Relaxed structures from a DFT study of the reaction GeH3* → GeH2* + H* (decomposition of an adsorbed fragment; the group's H moves to a surface Si atom that is three or more bonds from its site, and its Ge atom bonds to a surface Ge atom that is two bonds from its site) at the two atoms of one dimer (Si-GeH3 and Si-H) on otherwise clean Si(001)-2×1, with one Ge atom in the nearest like top site that isn't bonded to the site

They can include metastable forms and reference structures, such as a clean host or a free molecule. Learned potentials proposed many of the starting structures, and made any amorphous part.

A slab (Ge2H36Si111), relaxed in r2SCAN+rVV10 with the first 64 atoms held:
149
Lattice="15.3748 0 0 0 15.3748 0 0 0 25" pbc="T T F"
H 1.922 0.789 6
H 5.766 0.789 6
H 9.609 0.789 6
H 13.453 0.789 6
H 1.922 3.055 6
H 5.766 3.055 6
H 9.609 3.055 6
H 13.453 3.055 6
H 1.922 4.633 6
H 5.766 4.633 6
H 9.609 4.633 6
H 13.453 4.633 6
H 1.922 6.899 6
H 5.766 6.899 6
H 9.609 6.899 6
H 13.453 6.899 6
H 1.922 8.476 6
H 5.766 8.476 6
H 9.609 8.476 6
H 13.453 8.476 6
H 1.922 10.742 6
H 5.766 10.742 6
H 9.609 10.742 6
H 13.453 10.742 6
H 1.922 12.32 6
H 5.766 12.32 6
H 9.609 12.32 6
H 13.453 12.32 6
H 1.922 14.586 6
H 5.766 14.586 6
H 9.609 14.586 6
H 13.453 14.586 6
Si 1.922 1.922 6.968
Si 5.766 1.922 6.968
Si 9.609 1.922 6.968
Si 13.453 1.922 6.968
Si 1.922 5.766 6.968
Si 5.766 5.766 6.968
Si 9.609 5.766 6.968
Si 13.453 5.766 6.968
Si 1.922 9.609 6.968
Si 5.766 9.609 6.968
Si 9.609 9.609 6.968
Si 13.453 9.609 6.968
Si 1.922 13.453 6.968
Si 5.766 13.453 6.968
Si 9.609 13.453 6.968
Si 13.453 13.453 6.968
Si 0 1.922 8.327
Si 3.844 1.922 8.327
Si 7.687 1.922 8.327
Si 11.531 1.922 8.327
Si 0 5.766 8.327
Si 3.844 5.766 8.327
Si 7.687 5.766 8.327
Si 11.531 5.766 8.327
Si 0 9.609 8.327
Si 3.844 9.609 8.327
Si 7.687 9.609 8.327
Si 11.531 9.609 8.327
Si 0 13.453 8.327
Si 3.844 13.453 8.327
Si 7.687 13.453 8.327
Si 11.531 13.453 8.327
Si 15.349 0 9.692
Si 3.867 3.849 9.697
Si 7.635 3.845 9.689
Si 11.528 3.849 9.696
Si 15.323 3.845 9.688
Si 3.883 7.679 9.668
Si 7.662 7.681 9.669
Si 11.597 7.674 9.665
Si 15.35 7.685 9.674
Si 3.859 11.536 9.678
Si 7.648 11.536 9.677
Si 11.577 11.547 9.661
Si 15.336 11.533 9.686
Si 3.902 15.373 9.689
Si 7.674 15.372 9.701
Si 11.559 15.367 9.711
Si 1.946 0.001 10.95
Si 9.64 7.643 10.904
Si 1.933 7.687 10.938
Si 9.625 11.565 10.912
Si 1.899 3.842 10.969
Si 9.567 3.871 10.99
Si 1.909 11.534 10.969
Si 9.611 15.357 11.025
Si 13.42 3.835 11.126
Si 5.767 7.661 11.099
Si 13.477 7.685 11.124
Si 5.745 11.557 11.104
Si 13.443 11.551 11.122
Si 5.756 3.842 11.152
Si 5.792 15.37 11.152
Si 13.464 15.37 11.15
Si 9.722 9.603 12.105
Si 1.921 1.917 12.285
Si 9.578 1.941 12.31
Si 1.901 5.787 12.276
Si 9.537 5.799 12.333
Si 1.932 9.59 12.277
Si 1.924 13.46 12.285
Si 5.769 9.609 12.429
Si 9.593 13.401 12.363
Si 13.446 1.924 12.546
Si 13.434 5.76 12.517
Si 13.473 9.621 12.495
Si 5.765 1.918 12.561
Si 5.807 5.772 12.556
Si 5.76 13.444 12.566
Si 13.441 13.451 12.562
Si 7.873 9.599 13.453
Si 3.76 5.785 13.745
Si 3.795 9.593 13.749
Si 11.448 9.623 13.695
Si 3.74 1.796 13.816
Si 11.425 1.859 13.811
Si 0.094 2.008 13.798
Si 7.767 2.035 13.844
Si 0.068 5.653 13.783
Si 11.418 5.82 13.78
Si 0.093 9.73 13.769
Si 0.1 13.356 13.8
Si 11.424 13.476 13.84
Si 3.738 13.577 13.812
Si 7.776 5.783 13.923
Si 7.744 13.327 13.898
Si 2.828 3.803 14.523
Si 2.851 11.568 14.533
Si 0.987 15.37 14.536
Si 8.644 0.003 14.569
Si 10.495 3.845 14.585
Si 0.755 7.691 14.616
Si 10.814 11.49 14.923
Si 3.102 7.691 14.96
Si 10.773 7.76 14.965
Si 8.372 7.877 14.957
Si 8.438 11.297 14.973
Si 0.613 3.836 15.228
Si 0.632 11.53 15.236
Si 10.868 15.37 15.154
Si 3.208 0 15.284
Ge 8.224 3.872 15.426
H 3.517 7.689 16.39
H 11.326 7.779 16.351
H 6.119 9.63 16.568
Ge 7.659 9.598 16.576
H 8.128 9.592 18.038

A slab (Ge2H36Si111), relaxed in r2SCAN+rVV10 with the first 64 atoms held:
149
Lattice="15.3748 0 0 0 15.3748 0 0 0 25" pbc="T T F"
H 1.922 0.789 6
H 5.766 0.789 6
H 9.609 0.789 6
H 13.453 0.789 6
H 1.922 3.055 6
H 5.766 3.055 6
H 9.609 3.055 6
H 13.453 3.055 6
H 1.922 4.633 6
H 5.766 4.633 6
H 9.609 4.633 6
H 13.453 4.633 6
H 1.922 6.899 6
H 5.766 6.899 6
H 9.609 6.899 6
H 13.453 6.899 6
H 1.922 8.476 6
H 5.766 8.476 6
H 9.609 8.476 6
H 13.453 8.476 6
H 1.922 10.742 6
H 5.766 10.742 6
H 9.609 10.742 6
H 13.453 10.742 6
H 1.922 12.32 6
H 5.766 12.32 6
H 9.609 12.32 6
H 13.453 12.32 6
H 1.922 14.586 6
H 5.766 14.586 6
H 9.609 14.586 6
H 13.453 14.586 6
Si 1.922 1.922 6.968
Si 5.766 1.922 6.968
Si 9.609 1.922 6.968
Si 13.453 1.922 6.968
Si 1.922 5.766 6.968
Si 5.766 5.766 6.968
Si 9.609 5.766 6.968
Si 13.453 5.766 6.968
Si 1.922 9.609 6.968
Si 5.766 9.609 6.968
Si 9.609 9.609 6.968
Si 13.453 9.609 6.968
Si 1.922 13.453 6.968
Si 5.766 13.453 6.968
Si 9.609 13.453 6.968
Si 13.453 13.453 6.968
Si 0 1.922 8.327
Si 3.844 1.922 8.327
Si 7.687 1.922 8.327
Si 11.531 1.922 8.327
Si 0 5.766 8.327
Si 3.844 5.766 8.327
Si 7.687 5.766 8.327
Si 11.531 5.766 8.327
Si 0 9.609 8.327
Si 3.844 9.609 8.327
Si 7.687 9.609 8.327
Si 11.531 9.609 8.327
Si 0 13.453 8.327
Si 3.844 13.453 8.327
Si 7.687 13.453 8.327
Si 11.531 13.453 8.327
Si 7.671 -0.001 9.7
Si 15.347 -0.001 9.69
Si 3.868 3.845 9.695
Si 7.632 3.845 9.691
Si 15.321 3.844 9.687
Si 11.532 3.85 9.7
Si 3.885 7.679 9.668
Si 7.662 7.681 9.674
Si 11.6 7.674 9.668
Si 15.351 7.686 9.676
Si 3.859 11.539 9.676
Si 7.643 11.535 9.676
Si 11.579 11.546 9.665
Si 15.333 11.534 9.684
Si 3.905 15.373 9.685
Si 11.561 15.368 9.708
Si 1.948 0.001 10.94
Si 9.642 7.647 10.907
Si 1.936 7.687 10.936
Si 9.619 11.566 10.905
Si 1.9 3.847 10.959
Si 9.567 3.871 10.989
Si 1.908 11.528 10.96
Si 9.611 15.36 11.014
Si 13.424 3.842 11.135
Si 5.765 7.661 11.104
Si 13.478 7.685 11.129
Si 13.446 11.542 11.13
Si 5.741 11.554 11.108
Si 5.752 3.845 11.156
Si 5.79 15.372 11.154
Si 13.462 15.37 11.15
Si 9.715 9.607 12.111
Si 1.919 1.917 12.275
Si 9.581 1.941 12.31
Si 1.882 5.779 12.269
Si 9.534 5.798 12.335
Si 1.912 9.594 12.271
Si 9.592 13.409 12.346
Si 1.918 13.459 12.274
Si 5.753 9.608 12.44
Si 13.443 1.924 12.549
Si 13.456 5.764 12.536
Si 13.493 9.616 12.515
Si 5.759 1.918 12.565
Si 5.788 5.773 12.567
Si 5.756 13.444 12.569
Si 13.434 13.45 12.564
Si 7.865 9.6 13.458
Si 11.451 9.608 13.698
Si 3.73 1.8 13.82
Si 11.423 1.844 13.822
Si 0.094 2.016 13.802
Si 7.768 2.028 13.845
Si 0.099 5.705 13.797
Si 3.732 5.801 13.753
Si 11.423 5.815 13.779
Si 3.767 9.569 13.758
Si 0.122 9.672 13.788
Si 0.096 13.355 13.801
Si 11.406 13.492 13.837
Si 3.728 13.576 13.815
Si 7.768 5.778 13.922
Si 7.747 13.333 13.896
Si 2.805 3.81 14.531
Si 2.823 11.56 14.524
Si 0.985 15.373 14.543
Si 8.673 0.003 14.568
Si 10.497 3.839 14.584
Si 0.673 7.69 14.907
Si 10.804 11.49 14.913
Si 3.057 7.687 14.998
Si 10.766 7.748 14.966
Si 8.367 7.872 14.958
Si 8.423 11.299 14.98
Si 0.592 3.853 15.218
Si 0.612 11.518 15.214
Si 10.891 15.368 15.206
Si 3.208 -0.001 15.285
Ge 8.225 3.867 15.423
H 3.62 7.685 16.378
H 11.321 7.768 16.351
H 6.12 9.62 16.587
Ge 7.659 9.59 16.582
H 8.142 9.588 18.04

A slab (Ge2H36Si111), relaxed in r2SCAN+rVV10 with the first 64 atoms held:
149
Lattice="15.3748 0 0 0 15.3748 0 0 0 25" pbc="T T F"
H 1.922 0.789 6
H 5.766 0.789 6
H 9.609 0.789 6
H 13.453 0.789 6
H 1.922 3.055 6
H 5.766 3.055 6
H 9.609 3.055 6
H 13.453 3.055 6
H 1.922 4.633 6
H 5.766 4.633 6
H 9.609 4.633 6
H 13.453 4.633 6
H 1.922 6.899 6
H 5.766 6.899 6
H 9.609 6.899 6
H 13.453 6.899 6
H 1.922 8.476 6
H 5.766 8.476 6
H 9.609 8.476 6
H 13.453 8.476 6
H 1.922 10.742 6
H 5.766 10.742 6
H 9.609 10.742 6
H 13.453 10.742 6
H 1.922 12.32 6
H 5.766 12.32 6
H 9.609 12.32 6
H 13.453 12.32 6
H 1.922 14.586 6
H 5.766 14.586 6
H 9.609 14.586 6
H 13.453 14.586 6
Si 1.922 1.922 6.968
Si 5.766 1.922 6.968
Si 9.609 1.922 6.968
Si 13.453 1.922 6.968
Si 1.922 5.766 6.968
Si 5.766 5.766 6.968
Si 9.609 5.766 6.968
Si 13.453 5.766 6.968
Si 1.922 9.609 6.968
Si 5.766 9.609 6.968
Si 9.609 9.609 6.968
Si 13.453 9.609 6.968
Si 1.922 13.453 6.968
Si 5.766 13.453 6.968
Si 9.609 13.453 6.968
Si 13.453 13.453 6.968
Si 0 1.922 8.327
Si 3.844 1.922 8.327
Si 7.687 1.922 8.327
Si 11.531 1.922 8.327
Si 0 5.766 8.327
Si 3.844 5.766 8.327
Si 7.687 5.766 8.327
Si 11.531 5.766 8.327
Si 0 9.609 8.327
Si 3.844 9.609 8.327
Si 7.687 9.609 8.327
Si 11.531 9.609 8.327
Si 0 13.453 8.327
Si 3.844 13.453 8.327
Si 7.687 13.453 8.327
Si 11.531 13.453 8.327
Si 3.908 -0.001 9.684
Si 15.349 0.001 9.688
Si 3.867 3.847 9.698
Si 7.63 3.847 9.698
Si 11.525 3.848 9.707
Si 15.305 3.845 9.683
Si 3.895 7.68 9.667
Si 7.66 7.683 9.673
Si 11.598 7.674 9.669
Si 15.362 7.685 9.679
Si 3.858 11.538 9.671
Si 7.63 11.536 9.672
Si 11.578 11.546 9.66
Si 15.328 11.537 9.671
Si 7.683 15.364 9.711
Si 11.566 15.366 9.712
Si 1.948 0.009 10.937
Si 1.885 3.845 10.94
Si 9.637 7.606 10.906
Si 1.952 7.683 10.938
Si 1.9 11.533 10.938
Si 9.612 11.554 10.89
Si 9.561 3.854 11.001
Si 9.628 15.356 11.038
Si 13.42 3.848 11.144
Si 5.77 7.657 11.109
Si 13.485 7.672 11.123
Si 5.732 11.548 11.114
Si 13.448 11.551 11.118
Si 5.792 0.01 11.15
Si 13.469 0.02 11.152
Si 5.747 3.857 11.166
Si 9.674 9.589 12.076
Si 1.914 1.926 12.272
Si 9.594 1.927 12.339
Si 1.913 5.766 12.272
Si 1.939 9.609 12.26
Si 1.917 13.458 12.257
Si 9.55 5.779 12.355
Si 5.724 9.601 12.449
Si 9.572 13.365 12.369
Si 13.515 9.617 12.483
Si 13.473 13.461 12.546
Si 5.772 1.926 12.566
Si 13.426 1.937 12.573
Si 5.792 5.784 12.589
Si 13.43 5.771 12.556
Si 5.738 13.453 12.552
Si 7.839 9.602 13.456
Si 11.461 9.581 13.634
Si 3.734 1.824 13.8
Si 0.092 2.038 13.806
Si 11.396 1.965 13.831
Si 0.09 5.657 13.803
Si 11.394 5.771 13.803
Si 3.738 5.877 13.795
Si 3.755 9.501 13.798
Si 0.127 9.715 13.789
Si 0.119 13.351 13.803
Si 3.718 13.571 13.801
Si 7.767 2.078 13.866
Si 7.779 5.751 13.932
Si 7.711 13.368 13.895
Si 11.48 13.591 13.867
Si 0.988 0.014 14.538
Si 2.852 3.853 14.54
Si 0.993 7.679 14.53
Si 2.86 11.529 14.526
Si 10.662 11.552 14.542
Si 8.627 0.043 14.567
Si 10.777 7.751 14.946
Si 8.381 7.87 14.935
Si 8.342 11.327 14.975
Si 10.759 3.882 15.065
Si 10.864 0.071 15.16
Si 3.211 0.011 15.263
Si 0.626 3.848 15.264
Si 3.219 7.688 15.257
Si 0.636 11.527 15.255
Ge 8.272 3.885 15.465
H 11.329 7.857 16.328
H 11.47 3.888 16.38
Ge 7.736 9.561 16.6
H 6.204 9.639 16.697
H 8.315 9.607 18.021

A slab (Ge2H36Si111), relaxed in r2SCAN+rVV10 with the first 64 atoms held:
149
Lattice="15.3748 0 0 0 15.3748 0 0 0 25" pbc="T T F"
H 1.922 0.789 6
H 5.766 0.789 6
H 9.609 0.789 6
H 13.453 0.789 6
H 1.922 3.055 6
H 5.766 3.055 6
H 9.609 3.055 6
H 13.453 3.055 6
H 1.922 4.633 6
H 5.766 4.633 6
H 9.609 4.633 6
H 13.453 4.633 6
H 1.922 6.899 6
H 5.766 6.899 6
H 9.609 6.899 6
H 13.453 6.899 6
H 1.922 8.476 6
H 5.766 8.476 6
H 9.609 8.476 6
H 13.453 8.476 6
H 1.922 10.742 6
H 5.766 10.742 6
H 9.609 10.742 6
H 13.453 10.742 6
H 1.922 12.32 6
H 5.766 12.32 6
H 9.609 12.32 6
H 13.453 12.32 6
H 1.922 14.586 6
H 5.766 14.586 6
H 9.609 14.586 6
H 13.453 14.586 6
Si 1.922 1.922 6.968
Si 5.766 1.922 6.968
Si 9.609 1.922 6.968
Si 13.453 1.922 6.968
Si 1.922 5.766 6.968
Si 5.766 5.766 6.968
Si 9.609 5.766 6.968
Si 13.453 5.766 6.968
Si 1.922 9.609 6.968
Si 5.766 9.609 6.968
Si 9.609 9.609 6.968
Si 13.453 9.609 6.968
Si 1.922 13.453 6.968
Si 5.766 13.453 6.968
Si 9.609 13.453 6.968
Si 13.453 13.453 6.968
Si 0 1.922 8.327
Si 3.844 1.922 8.327
Si 7.687 1.922 8.327
Si 11.531 1.922 8.327
Si 0 5.766 8.327
Si 3.844 5.766 8.327
Si 7.687 5.766 8.327
Si 11.531 5.766 8.327
Si 0 9.609 8.327
Si 3.844 9.609 8.327
Si 7.687 9.609 8.327
Si 11.531 9.609 8.327
Si 0 13.453 8.327
Si 3.844 13.453 8.327
Si 7.687 13.453 8.327
Si 11.531 13.453 8.327
Si 3.905 0.001 9.687
Si 7.67 0.002 9.695
Si 11.566 0.008 9.705
Si 15.344 0 9.69
Si 3.86 3.837 9.678
Si 7.636 3.842 9.677
Si 11.572 3.83 9.667
Si 15.321 3.84 9.678
Si 3.9 7.696 9.669
Si 7.668 7.691 9.675
Si 11.607 7.699 9.665
Si 15.364 7.69 9.682
Si 3.867 11.528 9.695
Si 7.629 11.527 9.695
Si 11.528 11.524 9.701
Si 15.307 11.532 9.682
Si 1.945 0 10.938
Si 1.897 3.843 10.941
Si 9.61 3.808 10.906
Si 1.957 7.689 10.939
Si 9.651 7.716 10.903
Si 1.888 11.532 10.939
Si 9.612 0.022 10.999
Si 9.566 11.503 10.994
Si 5.739 3.83 11.12
Si 13.441 3.832 11.132
Si 5.778 7.711 11.116
Si 13.486 7.692 11.129
Si 13.418 11.535 11.141
Si 5.794 -0.001 11.152
Si 13.463 0.006 11.155
Si 5.747 11.521 11.163
Si 9.715 5.763 12.119
Si 1.913 1.921 12.266
Si 9.59 1.96 12.337
Si 1.945 5.766 12.266
Si 1.915 9.61 12.267
Si 9.548 9.564 12.327
Si 9.59 13.447 12.297
Si 1.913 13.454 12.266
Si 5.749 5.773 12.468
Si 13.491 5.764 12.516
Si 13.453 9.61 12.542
Si 5.757 1.928 12.563
Si 13.429 1.927 12.57
Si 5.776 9.597 12.585
Si 5.761 13.451 12.565
Si 13.438 13.452 12.56
Si 7.87 5.79 13.473
Si 11.448 5.76 13.705
Si 3.726 1.812 13.8
Si 11.391 1.89 13.837
Si 0.097 2.034 13.802
Si 0.125 5.659 13.79
Si 3.766 5.876 13.8
Si 3.73 9.502 13.802
Si 11.419 9.55 13.79
Si 0.101 9.717 13.806
Si 0.098 13.349 13.803
Si 7.781 13.34 13.836
Si 3.726 13.561 13.805
Si 11.41 13.554 13.827
Si 7.749 2.016 13.886
Si 7.779 9.6 13.914
Si 0.983 0.005 14.538
Si 2.866 3.85 14.532
Si 0.996 7.689 14.533
Si 2.842 11.53 14.537
Si 10.492 11.541 14.565
Si 8.681 15.362 14.587
Si 10.863 3.884 14.981
Ge 8.423 4.069 15.043
Si 8.371 7.517 14.971
Si 10.771 7.618 14.978
Si 10.899 0.021 15.232
Si 3.207 0.001 15.266
Si 0.642 3.85 15.255
Si 3.221 7.687 15.26
Si 0.619 11.534 15.262
Si 8.286 11.504 15.263
H 11.404 3.96 16.37
H 11.328 7.595 16.363
Ge 7.644 5.856 16.635
H 6.107 5.82 16.667
H 8.161 5.87 18.081

A slab (Ge2H36Si111), relaxed in r2SCAN+rVV10 with the first 64 atoms held:
149
Lattice="15.3748 0 0 0 15.3748 0 0 0 25" pbc="T T F"
H 1.922 0.789 6
H 5.766 0.789 6
H 9.609 0.789 6
H 13.453 0.789 6
H 1.922 3.055 6
H 5.766 3.055 6
H 9.609 3.055 6
H 13.453 3.055 6
H 1.922 4.633 6
H 5.766 4.633 6
H 9.609 4.633 6
H 13.453 4.633 6
H 1.922 6.899 6
H 5.766 6.899 6
H 9.609 6.899 6
H 13.453 6.899 6
H 1.922 8.476 6
H 5.766 8.476 6
H 9.609 8.476 6
H 13.453 8.476 6
H 1.922 10.742 6
H 5.766 10.742 6
H 9.609 10.742 6
H 13.453 10.742 6
H 1.922 12.32 6
H 5.766 12.32 6
H 9.609 12.32 6
H 13.453 12.32 6
H 1.922 14.586 6
H 5.766 14.586 6
H 9.609 14.586 6
H 13.453 14.586 6
Si 1.922 1.922 6.968
Si 5.766 1.922 6.968
Si 9.609 1.922 6.968
Si 13.453 1.922 6.968
Si 1.922 5.766 6.968
Si 5.766 5.766 6.968
Si 9.609 5.766 6.968
Si 13.453 5.766 6.968
Si 1.922 9.609 6.968
Si 5.766 9.609 6.968
Si 9.609 9.609 6.968
Si 13.453 9.609 6.968
Si 1.922 13.453 6.968
Si 5.766 13.453 6.968
Si 9.609 13.453 6.968
Si 13.453 13.453 6.968
Si 0 1.922 8.327
Si 3.844 1.922 8.327
Si 7.687 1.922 8.327
Si 11.531 1.922 8.327
Si 0 5.766 8.327
Si 3.844 5.766 8.327
Si 7.687 5.766 8.327
Si 11.531 5.766 8.327
Si 0 9.609 8.327
Si 3.844 9.609 8.327
Si 7.687 9.609 8.327
Si 11.531 9.609 8.327
Si 0 13.453 8.327
Si 3.844 13.453 8.327
Si 7.687 13.453 8.327
Si 11.531 13.453 8.327
Si 3.905 0.001 9.687
Si 7.67 0.002 9.695
Si 11.566 0.008 9.705
Si 15.344 0.001 9.691
Si 3.859 3.838 9.678
Si 7.635 3.842 9.677
Si 11.572 3.83 9.667
Si 15.321 3.841 9.678
Si 3.9 7.696 9.67
Si 7.668 7.691 9.676
Si 11.607 7.7 9.666
Si 15.364 7.69 9.683
Si 3.867 11.528 9.694
Si 7.629 11.527 9.696
Si 11.528 11.524 9.701
Si 15.307 11.532 9.682
Si 1.944 0 10.939
Si 1.897 3.844 10.941
Si 9.61 3.809 10.906
Si 1.956 7.69 10.94
Si 9.651 7.716 10.903
Si 1.888 11.533 10.94
Si 9.612 0.022 10.999
Si 9.566 11.503 10.994
Si 5.738 3.83 11.12
Si 13.441 3.832 11.132
Si 5.778 7.711 11.116
Si 13.486 7.693 11.13
Si 13.418 11.535 11.142
Si 5.794 0 11.152
Si 13.463 0.005 11.156
Si 5.746 11.521 11.163
Si 9.715 5.763 12.119
Si 1.912 1.921 12.267
Si 9.59 1.961 12.336
Si 1.944 5.767 12.267
Si 1.916 9.612 12.268
Si 9.547 9.565 12.328
Si 9.59 13.448 12.296
Si 1.914 13.454 12.268
Si 5.75 5.773 12.468
Si 13.49 5.764 12.517
Si 13.454 9.61 12.544
Si 5.756 1.928 12.563
Si 13.429 1.927 12.57
Si 5.775 9.597 12.584
Si 5.761 13.452 12.564
Si 13.439 13.452 12.562
Si 7.87 5.79 13.473
Si 11.448 5.76 13.706
Si 3.725 1.812 13.8
Si 11.391 1.891 13.836
Si 0.097 2.032 13.803
Si 0.124 5.658 13.792
Si 3.766 5.876 13.8
Si 3.73 9.502 13.802
Si 11.418 9.55 13.791
Si 0.102 9.717 13.806
Si 0.099 13.347 13.805
Si 7.78 13.341 13.834
Si 3.727 13.561 13.806
Si 11.41 13.552 13.827
Si 7.749 2.016 13.886
Si 7.778 9.599 13.913
Si 0.982 0.003 14.539
Si 2.865 3.851 14.531
Si 0.996 7.688 14.533
Si 2.847 11.53 14.542
Si 10.487 11.541 14.565
Si 8.682 15.362 14.586
Si 10.863 3.884 14.982
Ge 8.423 4.068 15.044
Si 8.371 7.518 14.971
Si 10.771 7.618 14.979
Si 10.9 0.021 15.231
Si 3.206 0.001 15.266
Si 0.64 3.848 15.256
Si 3.221 7.687 15.26
Si 0.622 11.533 15.264
Si 8.28 11.504 15.261
H 11.405 3.96 16.37
H 11.329 7.594 16.363
H 6.098 5.819 16.64
Ge 7.634 5.856 16.63
H 8.131 5.871 18.083

A slab (Ge2H36Si111), relaxed in r2SCAN+rVV10 with the first 64 atoms held:
149
Lattice="15.3748 0 0 0 15.3748 0 0 0 25" pbc="T T F"
H 1.922 0.789 6
H 5.766 0.789 6
H 9.609 0.789 6
H 13.453 0.789 6
H 1.922 3.055 6
H 5.766 3.055 6
H 9.609 3.055 6
H 13.453 3.055 6
H 1.922 4.633 6
H 5.766 4.633 6
H 9.609 4.633 6
H 13.453 4.633 6
H 1.922 6.899 6
H 5.766 6.899 6
H 9.609 6.899 6
H 13.453 6.899 6
H 1.922 8.476 6
H 5.766 8.476 6
H 9.609 8.476 6
H 13.453 8.476 6
H 1.922 10.742 6
H 5.766 10.742 6
H 9.609 10.742 6
H 13.453 10.742 6
H 1.922 12.32 6
H 5.766 12.32 6
H 9.609 12.32 6
H 13.453 12.32 6
H 1.922 14.586 6
H 5.766 14.586 6
H 9.609 14.586 6
H 13.453 14.586 6
Si 1.922 1.922 6.968
Si 5.766 1.922 6.968
Si 9.609 1.922 6.968
Si 13.453 1.922 6.968
Si 1.922 5.766 6.968
Si 5.766 5.766 6.968
Si 9.609 5.766 6.968
Si 13.453 5.766 6.968
Si 1.922 9.609 6.968
Si 5.766 9.609 6.968
Si 9.609 9.609 6.968
Si 13.453 9.609 6.968
Si 1.922 13.453 6.968
Si 5.766 13.453 6.968
Si 9.609 13.453 6.968
Si 13.453 13.453 6.968
Si 0 1.922 8.327
Si 3.844 1.922 8.327
Si 7.687 1.922 8.327
Si 11.531 1.922 8.327
Si 0 5.766 8.327
Si 3.844 5.766 8.327
Si 7.687 5.766 8.327
Si 11.531 5.766 8.327
Si 0 9.609 8.327
Si 3.844 9.609 8.327
Si 7.687 9.609 8.327
Si 11.531 9.609 8.327
Si 0 13.453 8.327
Si 3.844 13.453 8.327
Si 7.687 13.453 8.327
Si 11.531 13.453 8.327
Si 7.672 0 9.699
Si 15.344 -0.001 9.691
Si 3.868 3.847 9.695
Si 7.627 3.848 9.695
Si 15.309 3.843 9.681
Si 11.528 3.851 9.701
Si 3.899 7.68 9.669
Si 7.667 7.682 9.677
Si 11.605 7.674 9.669
Si 15.364 7.686 9.682
Si 3.858 11.538 9.676
Si 7.634 11.533 9.675
Si 11.575 11.545 9.664
Si 15.321 11.534 9.677
Si 3.905 15.372 9.687
Si 11.564 15.368 9.708
Si 1.945 0.001 10.939
Si 1.889 3.843 10.939
Si 1.956 7.686 10.94
Si 9.649 7.651 10.91
Si 1.897 11.532 10.941
Si 9.612 11.567 10.898
Si 9.564 3.871 10.992
Si 9.612 15.363 11.011
Si 13.42 3.84 11.138
Si 5.777 7.664 11.115
Si 13.486 7.685 11.13
Si 5.736 11.546 11.117
Si 13.442 11.543 11.131
Si 5.747 3.853 11.166
Si 5.793 15.372 11.152
Si 13.463 15.367 11.156
Si 9.719 9.613 12.111
Si 1.915 1.921 12.267
Si 9.583 1.941 12.314
Si 1.915 5.764 12.266
Si 9.536 5.8 12.337
Si 1.944 9.609 12.267
Si 9.591 13.413 12.333
Si 1.912 13.454 12.266
Si 13.456 5.765 12.538
Si 5.749 9.604 12.464
Si 13.491 9.613 12.518
Si 5.762 1.919 12.562
Si 13.444 1.923 12.555
Si 5.777 5.781 12.585
Si 5.759 13.443 12.564
Si 13.429 13.445 12.572
Si 7.873 9.603 13.464
Si 11.445 9.612 13.704
Si 3.728 1.814 13.804
Si 11.424 1.833 13.83
Si 0.1 2.025 13.803
Si 7.769 2.026 13.848
Si 0.102 5.655 13.805
Si 11.423 5.81 13.785
Si 3.73 5.874 13.8
Si 3.767 9.501 13.8
Si 0.125 9.716 13.792
Si 0.098 13.34 13.804
Si 11.389 13.476 13.834
Si 3.726 13.564 13.799
Si 7.769 5.781 13.925
Si 7.751 13.331 13.891
Si 2.847 3.846 14.539
Si 0.996 7.685 14.533
Si 2.865 11.525 14.53
Si 0.983 15.369 14.538
Si 8.674 0 14.572
Si 10.499 3.83 14.59
Si 10.769 7.748 14.968
Si 8.371 7.872 14.963
Si 8.425 11.3 14.987
Si 10.822 11.485 14.976
Si 10.893 15.353 15.216
Si 3.207 0 15.264
Si 0.622 3.84 15.262
Si 3.221 7.689 15.258
Si 0.642 11.524 15.257
Ge 8.226 3.868 15.423
H 11.329 7.773 16.351
H 11.351 11.41 16.371
H 6.113 9.61 16.581
Ge 7.651 9.589 16.584
H 8.13 9.589 18.043
